Relaxed structures: Ba2OI2

In Ba2OI2, every Ba atom was replaced by Ca or Sr. Each began in the structure of Ba2OI2, and the atoms and the lattice relaxed within its symmetry.

Sr2OI2 (Cmmm), held on the lattice of Ba2OI2, relaxed in PBE (VASP):
{"group": "Cmmm", "cell": {"a": 6.195, "b": 15.095, "c": 3.905}, "sites": [["I", "4i", 0, 0.1698, 0], ["O", "2b", 0, 0.5, 0], ["Sr", "4j", 0, 0.3886, 0.5]]}
